Relaxed surfaces of MgHf3N (Cmcm)

Miller indices refer to the conventional cell with roughly a = 3.3 Å, b = 11.9 Å, c = 9.2 Å. A slab's termination, or an adsorbate's site, needn't be the most stable one. Unless it was free, the lattice is the bulk crystal's, which may come from another functional.

A (010) slab with Mg2 beyond the crystal's formula (Hf12Mg6N4), relaxed in r2SCAN:
22
Lattice="3.2642 0 0 0 9.1859 0 0 0 26.9393" pbc="T T F"
Mg 0 2.296 7.17
Mg 1.632 6.889 7.599
Hf 1.632 0.413 9.098
Hf 1.632 4.18 9.098
Hf 0 6.889 10.137
N 0 0.019 10.506
N 0 4.574 10.506
Hf 0 2.296 10.946
Hf 1.632 4.88 11.965
Hf 1.632 8.899 11.965
Mg 1.632 2.296 13.462
Mg 0 6.889 13.478
Hf 0 0.287 14.975
Hf 0 4.306 14.975
Hf 1.632 6.889 15.994
N 1.632 4.612 16.434
N 1.632 9.167 16.434
Hf 1.632 2.296 16.802
Hf 0 5.006 17.841
Hf 0 8.773 17.841
Mg 0 2.296 19.34
Mg 1.632 6.889 19.769

A (010) slab with Mg2 beyond the crystal's formula (Hf24Mg10N8), relaxed in r2SCAN:
42
Lattice="3.2642 0 0 0 18.3717 0 0 0 26.9393" pbc="T T F"
Mg 0 11.505 7.242
Mg 1.632 6.772 7.568
Mg 1.632 16.184 7.589
Hf 1.632 9.488 9.031
Hf 1.632 13.492 9.068
Hf 1.632 0.506 9.2
Hf 1.632 4.061 9.171
Hf 0 6.824 10.098
Hf 0 16.139 10.122
N 0 9.163 10.45
N 0 4.521 10.521
N 0 13.821 10.493
N 0 0.048 10.562
Hf 0 11.489 10.803
Hf 0 2.286 11.07
Hf 1.632 8.907 11.906
Hf 1.632 14.093 11.943
Hf 1.632 4.866 11.984
Hf 1.632 18.063 12.019
Mg 0 6.902 13.4
Mg 1.632 11.495 13.374
Mg 1.632 2.284 13.539
Mg 0 16.063 13.565
Hf 0 9.494 14.92
Hf 0 0.279 15.034
Hf 0 4.32 14.956
Hf 0 13.465 14.996
Hf 1.632 6.9 15.869
Hf 1.632 16.068 16.136
N 1.632 4.665 16.419
N 1.632 9.138 16.377
N 1.632 13.737 16.447
N 1.632 0.023 16.49
Hf 1.632 2.362 16.842
Hf 1.632 11.418 16.817
Hf 0 8.68 17.739
Hf 0 5.125 17.769
Hf 0 14.065 17.872
Hf 0 18.07 17.909
Mg 0 11.374 19.35
Mg 0 2.414 19.371
Mg 1.632 16.052 19.697

A (010) slab with Hf6Mg6 beyond the crystal's formula (Hf24Mg12N6), relaxed in r2SCAN:
42
Lattice="3.2642 0 0 0 18.3717 0 0 0 26.9393" pbc="T T F"
Mg 0 11.413 7.167
Mg 0 2.368 7.378
Mg 1.632 15.746 7.54
Mg 1.632 7.244 7.565
Hf 1.632 0.211 8.921
Hf 1.632 4.544 8.984
Hf 1.632 13.155 9.204
Hf 1.632 9.747 9.288
Hf 0 7.035 10.146
Hf 0 15.941 10.104
N 0 4.726 10.436
Hf 0 2.329 10.545
N 0 13.65 10.578
N 0 9.248 10.681
Hf 0 11.458 11.219
Hf 1.632 18.128 11.786
Hf 1.632 4.931 11.881
Hf 1.632 13.996 12.041
Hf 1.632 8.874 12.136
Mg 1.632 2.366 13.252
Mg 0 16.141 13.254
Mg 0 6.819 13.687
Mg 1.632 11.417 13.685
Hf 0 0.312 14.804
Hf 0 13.562 14.898
Hf 0 4.255 15.058
Hf 0 9.429 15.153
Hf 1.632 16.1 15.72
N 1.632 18.309 16.258
Hf 1.632 6.857 16.394
N 1.632 13.908 16.361
N 1.632 4.46 16.503
Hf 1.632 2.151 16.793
Hf 1.632 11.617 16.835
Hf 0 14.402 17.735
Hf 0 17.81 17.652
Hf 0 4.642 17.955
Hf 0 8.975 18.018
Mg 0 1.942 19.374
Mg 0 11.812 19.399
Mg 1.632 6.818 19.561
Mg 1.632 16.144 19.772
